Relaxed structures: I41/amd TiO2(112) on F-43m SiGe(110)

3 cells of TiO2(112) on 4 of SiGe(110), with [3-1-1] along [1-10]; the film is strained by +2.5% and −3.7% in the plane and +0.7% along its normal. The learned potential PET-MAD placed the film on the substrate, for up to three pairs of terminations. DFT then relaxed up to 6 Å on each side of the interface, with the rest of the substrate held and the rest of the film rigid, and the same atoms of each slab alone.

The interface (48 Ge, 8 H, 96 O, 48 Si and 48 Ti atoms), relaxed in r2SCAN+rVV10:
248
Lattice="-7.8213 0 0 -3.9106 -11.061 0 0 0 56" pbc="T T F"
H -7.808 -10.541 6.786
H -3.897 -10.541 6.786
H -9.77 -7.421 6.756
H -5.859 -7.421 6.756
H -7.808 -5.011 6.786
H -3.897 -5.011 6.786
H -5.859 -1.89 6.756
H -1.949 -1.89 6.756
Si -7.814 -9.662 7.993
Si -3.903 -9.662 7.993
Ge -9.769 -8.313 8.008
Ge -5.858 -8.313 8.008
Si -7.814 -4.132 7.993
Si -3.903 -4.132 7.993
Ge -5.858 -2.783 8.008
Ge -1.948 -2.783 8.008
Ge -11.725 -11.059 9.928
Ge -7.814 -11.059 9.928
Si -9.771 -6.908 9.927
Si -5.86 -6.908 9.927
Ge -7.814 -5.528 9.928
Ge -3.903 -5.528 9.928
Si -5.86 -1.377 9.927
Si -1.95 -1.377 9.927
Si -7.819 -9.677 11.881
Si -3.908 -9.677 11.881
Ge -9.773 -8.294 11.883
Ge -5.862 -8.294 11.883
Si -7.819 -4.147 11.881
Si -3.908 -4.147 11.881
Ge -5.862 -2.764 11.883
Ge -1.952 -2.764 11.883
Si -9.777 -6.913 13.837
Si -5.866 -6.913 13.837
Ge -7.821 -5.53 13.837
Ge -3.911 -5.53 13.837
Si -5.866 -1.383 13.837
Si -1.955 -1.383 13.837
Ge -3.911 0 13.837
Ge 0 0 13.837
Si -7.821 -9.678 15.792
Si -3.911 -9.678 15.792
Ge -9.777 -8.296 15.792
Ge -5.866 -8.296 15.792
Si -7.821 -4.148 15.792
Si -3.911 -4.148 15.792
Ge -5.866 -2.765 15.792
Ge -1.955 -2.765 15.792
Si -9.777 -6.913 17.747
Si -5.866 -6.913 17.747
Ge -7.821 -5.53 17.747
Ge -3.911 -5.53 17.747
Si -5.866 -1.383 17.747
Si -1.955 -1.383 17.747
Ge -3.911 0 17.747
Ge 0 0 17.747
Si -7.821 -9.678 19.703
Si -3.911 -9.678 19.703
Ge -9.777 -8.296 19.703
Ge -5.866 -8.296 19.703
Si -7.821 -4.148 19.703
Si -3.911 -4.148 19.703
Ge -5.866 -2.765 19.703
Ge -1.955 -2.765 19.703
Si -9.777 -6.913 21.658
Si -5.866 -6.913 21.658
Ge -7.821 -5.53 21.658
Ge -3.911 -5.53 21.658
Si -5.866 -1.383 21.658
Si -1.955 -1.383 21.658
Ge -3.911 0 21.658
Ge 0 0 21.658
Si -7.821 -9.678 23.613
Si -3.911 -9.678 23.613
Ge -9.777 -8.296 23.613
Ge -5.866 -8.296 23.613
Si -7.821 -4.148 23.613
Si -3.911 -4.148 23.613
Ge -5.866 -2.765 23.613
Ge -1.955 -2.765 23.613
Si -5.853 -6.867 25.543
Si -9.82 -6.841 25.528
Ge -7.785 -0.079 25.535
Ge -3.923 -0.05 25.543
Ge -7.843 -5.492 25.601
Ge -3.926 -5.444 25.625
Si -5.852 -1.459 25.579
Si -1.955 -1.423 25.616
Ge -5.789 -8.486 27.281
Si -7.879 -9.599 27.373
Ge -9.808 -8.238 27.428
Si -3.833 -9.788 27.479
Si -7.877 -4.123 27.613
Ge -5.89 -2.77 27.602
Si -3.917 -4.166 27.699
Ge -2.024 -2.686 27.695
Si -5.543 -7.171 29.171
Ge -7.57 -5.924 29.213
Si -5.914 -1.165 29.392
Si -2.199 -0.956 29.443
Ge -8.048 -10.615 29.469
Si -9.785 -7.067 29.535
Ge -4.003 -10.842 29.645
Ge -3.857 -5.558 29.689
O -5.543 -7.927 30.698
O -5.488 -2.059 30.739
O -9.843 -8.209 30.763
O -6.768 -5.284 30.848
O -9.23 -4.103 31.024
O -2.498 -1.645 30.959
Ti -9.188 -9.593 31.836
Ti -4.433 -9.082 31.799
Ti -5.348 -6.181 32.013
Ti -8.224 -5.25 32.038
Ti -4.275 -1.727 32.039
Ti -1.45 -2.663 32.173
O -10.817 -10.031 32.665
O -4.076 -7.456 32.73
O -4.214 -0.04 32.669
O -5.548 -9.88 32.988
O -6.89 -6.467 33.012
O -8.263 -8.72 33.115
O -9.434 -6.216 33.123
O -7.922 -3.831 33.103
O -2.993 -2.816 33.078
O -8.219 -1.395 33.137
O -4.478 -5.082 33.207
O -5.42 -2.397 33.362
Ti -4.234 -10.806 34.238
Ti -7.186 -10.038 34.187
Ti -3.248 -6.382 34.174
Ti -8.142 -7.153 34.334
Ti -7.103 -2.577 34.297
Ti -4.267 -3.564 34.443
O -2 -0.082 35.127
O -6.894 -8.434 35.162
O -9.84 -7.467 35.216
O -2.92 -4.749 35.17
O -6.906 -0.95 35.181
O -5.912 -3.786 35.304
O -8.384 -10.719 35.505
O -4.476 -7.011 35.53
O -3.497 -9.696 35.559
O -8.348 -3.234 35.624
O -7.428 -6.048 35.652
O -3.512 -2.372 35.684
Ti -10.022 -10.939 36.557
Ti -3.239 -8.081 36.645
Ti -6.112 -7.252 36.557
Ti -7.149 -4.394 36.645
Ti -2.201 -3.565 36.557
Ti -3.239 -0.707 36.645
O -9.786 -9.32 37.564
O -4.9 -8.358 37.613
O -5.875 -5.633 37.564
O -8.81 -4.671 37.613
O -1.965 -1.946 37.564
O -4.9 -0.984 37.613
O -7.348 -7.936 37.938
O -3.438 -4.249 37.938
O -7.348 -0.562 37.938
O -6.37 -10.657 37.99
O -10.281 -6.97 37.99
O -6.37 -3.283 37.99
Ti -9.007 -8.21 38.906
Ti -5.096 -4.523 38.906
Ti -1.186 -0.836 38.906
Ti -6.134 -9.038 38.994
Ti -2.223 -5.351 38.994
Ti -6.134 -1.664 38.994
O -4.86 -10.277 39.913
O -8.771 -6.59 39.913
O -4.86 -2.903 39.913
O -7.795 -9.315 39.961
O -3.884 -5.628 39.961
O -7.795 -1.941 39.961
O -10.244 -8.893 40.287
O -5.355 -7.927 40.339
O -6.333 -5.206 40.287
O -9.266 -4.24 40.339
O -2.422 -1.519 40.287
O -5.355 -0.553 40.339
Ti -9.029 -9.996 41.342
Ti -4.081 -9.167 41.254
Ti -5.119 -6.309 41.342
Ti -7.992 -5.48 41.254
Ti -1.208 -2.622 41.342
Ti -4.081 -1.793 41.254
O -10.69 -10.272 42.31
O -3.845 -7.548 42.261
O -6.78 -6.585 42.31
O -7.755 -3.86 42.261
O -2.869 -2.898 42.31
O -3.845 -0.173 42.261
O -5.318 -9.85 42.635
O -9.228 -6.163 42.635
O -5.318 -2.476 42.635
O -8.251 -8.884 42.687
O -4.34 -5.197 42.687
O -8.251 -1.51 42.687
Ti -6.976 -10.124 43.602
Ti -3.066 -6.437 43.602
Ti -6.976 -2.75 43.602
Ti -4.104 -10.953 43.691
Ti -8.014 -7.266 43.691
Ti -4.104 -3.579 43.691
O -6.716 -8.461 44.59
O -2.805 -4.774 44.59
O -6.716 -1.087 44.59
O -9.688 -7.532 44.651
O -5.777 -3.845 44.651
O -1.866 -0.158 44.651
O -8.225 -10.748 44.966
O -11.181 -9.796 45.021
O -4.314 -7.061 44.966
O -7.271 -6.11 45.021
O -8.225 -3.374 44.966
O -3.36 -2.422 45.021
Ti -9.839 -10.969 45.916
Ti -5.929 -7.282 45.916
Ti -2.018 -3.595 45.916
Ti -3.146 -8.233 46.032
Ti -7.056 -4.546 46.032
Ti -3.146 -0.859 46.032
O -9.674 -9.358 46.992
O -4.782 -8.38 47.044
O -5.764 -5.671 46.992
O -8.693 -4.694 47.044
O -1.853 -1.984 46.992
O -4.782 -1.006 47.044
O -7.224 -7.893 47.224
O -3.313 -4.206 47.224
O -7.224 -0.519 47.224
O -6.326 -10.691 47.278
O -10.236 -7.004 47.278
O -6.326 -3.317 47.278
Ti -8.679 -8.14 48.21
Ti -4.769 -4.453 48.21
Ti -0.858 -0.766 48.21
Ti -6.073 -9.282 48.316
Ti -2.162 -5.595 48.316
Ti -6.073 -1.908 48.316
O -4.884 -10.265 49.254
O -7.691 -9.236 49.261
O -8.795 -6.578 49.254
O -3.78 -5.549 49.261
O -4.884 -2.891 49.254
O -7.691 -1.862 49.261

The strained slab of I41/amd TiO2(112) alone (96 O and 48 Ti atoms), relaxed in r2SCAN+rVV10:
144
Lattice="-7.8213 0 0 -3.9106 -11.061 0 0 0 32" pbc="T T F"
O -10.376 -8.979 6.867
O -5.338 -7.944 6.861
O -6.466 -5.293 6.867
O -9.248 -4.257 6.861
O -2.555 -1.606 6.867
O -5.338 -0.57 6.861
Ti -4.175 -8.947 7.802
Ti -8.085 -5.261 7.802
Ti -4.175 -1.573 7.802
Ti -9.375 -10.074 7.898
Ti -5.464 -6.387 7.898
Ti -1.554 -2.7 7.898
O -10.819 -10.337 8.898
O -3.927 -7.561 8.871
O -6.908 -6.65 8.898
O -7.838 -3.875 8.871
O -2.998 -2.963 8.898
O -3.928 -0.188 8.871
O -5.46 -9.86 9.06
O -8.368 -8.87 9.115
O -9.371 -6.173 9.06
O -4.458 -5.183 9.115
O -5.46 -2.486 9.06
O -0.547 -1.496 9.115
Ti -7.105 -9.999 10.084
Ti -3.194 -6.312 10.084
Ti -7.105 -2.625 10.084
Ti -4.302 -10.931 10.202
Ti -8.212 -7.244 10.202
Ti -4.302 -3.557 10.202
O -6.876 -8.429 11.097
O -2.965 -4.742 11.097
O -6.876 -1.054 11.097
O -9.826 -7.476 11.156
O -5.915 -3.789 11.156
O -2.005 -0.102 11.156
O -8.368 -10.688 11.473
O -3.518 -9.762 11.524
O -4.458 -7.001 11.473
O -7.429 -6.075 11.525
O -8.368 -3.314 11.473
O -3.518 -2.389 11.525
Ti -10.039 -10.964 12.431
Ti -6.128 -7.277 12.431
Ti -2.217 -3.59 12.431
Ti -3.255 -8.106 12.519
Ti -7.166 -4.419 12.519
Ti -3.255 -0.732 12.519
O -9.802 -9.345 13.438
O -5.891 -5.658 13.438
O -1.981 -1.971 13.438
O -4.916 -8.382 13.487
O -8.827 -4.695 13.487
O -4.916 -1.008 13.487
O -7.364 -7.96 13.812
O -3.454 -4.274 13.812
O -7.364 -0.587 13.812
O -6.387 -10.681 13.864
O -2.476 -6.994 13.864
O -6.387 -3.307 13.864
Ti -9.023 -8.234 14.78
Ti -5.113 -4.547 14.78
Ti -1.202 -0.86 14.78
Ti -6.15 -9.063 14.868
Ti -2.24 -5.376 14.868
Ti -6.15 -1.689 14.868
O -4.876 -10.302 15.787
O -7.811 -9.34 15.835
O -8.787 -6.615 15.787
O -3.901 -5.653 15.835
O -4.876 -2.928 15.787
O -7.811 -1.966 15.835
O -10.26 -8.918 16.161
O -5.371 -7.952 16.213
O -6.349 -5.231 16.161
O -9.282 -4.265 16.213
O -2.438 -1.544 16.161
O -5.371 -0.578 16.213
Ti -4.097 -9.191 17.128
Ti -8.008 -5.504 17.128
Ti -4.097 -1.817 17.128
Ti -9.046 -10.02 17.216
Ti -5.135 -6.333 17.216
Ti -1.224 -2.646 17.216
O -3.861 -7.572 18.135
O -7.772 -3.885 18.135
O -3.861 -0.198 18.135
O -10.707 -10.297 18.184
O -6.796 -6.61 18.184
O -2.885 -2.923 18.184
O -5.334 -9.875 18.509
O -9.245 -6.188 18.509
O -5.334 -2.501 18.509
O -8.267 -8.909 18.561
O -4.356 -5.222 18.561
O -8.267 -1.535 18.561
Ti -6.993 -10.149 19.476
Ti -3.082 -6.462 19.476
Ti -6.993 -2.775 19.476
Ti -4.12 -10.977 19.565
Ti -8.03 -7.29 19.565
Ti -4.12 -3.603 19.565
O -6.732 -8.485 20.464
O -9.704 -7.557 20.524
O -2.821 -4.798 20.464
O -5.793 -3.87 20.524
O -6.732 -1.111 20.464
O -1.883 -0.183 20.524
O -8.241 -10.773 20.84
O -4.33 -7.086 20.84
O -8.241 -3.399 20.84
O -11.198 -9.821 20.895
O -7.287 -6.134 20.895
O -3.376 -2.447 20.895
Ti -9.856 -10.994 21.79
Ti -5.945 -7.307 21.79
Ti -2.034 -3.62 21.79
Ti -3.162 -8.258 21.907
Ti -7.073 -4.571 21.907
Ti -3.162 -0.884 21.907
O -9.691 -9.383 22.866
O -4.798 -8.405 22.918
O -5.78 -5.696 22.866
O -8.709 -4.718 22.918
O -1.869 -2.009 22.866
O -4.798 -1.031 22.918
O -7.24 -7.918 23.098
O -3.329 -4.231 23.098
O -7.24 -0.544 23.098
O -6.342 -10.716 23.152
O -10.252 -7.029 23.152
O -6.342 -3.342 23.152
Ti -8.696 -8.165 24.084
Ti -4.785 -4.478 24.084
Ti -0.874 -0.791 24.084
Ti -6.089 -9.306 24.19
Ti -2.178 -5.619 24.19
Ti -6.089 -1.932 24.19
O -4.9 -10.289 25.128
O -7.707 -9.261 25.135
O -8.811 -6.602 25.128
O -3.796 -5.574 25.135
O -4.9 -2.915 25.128
O -7.707 -1.887 25.135
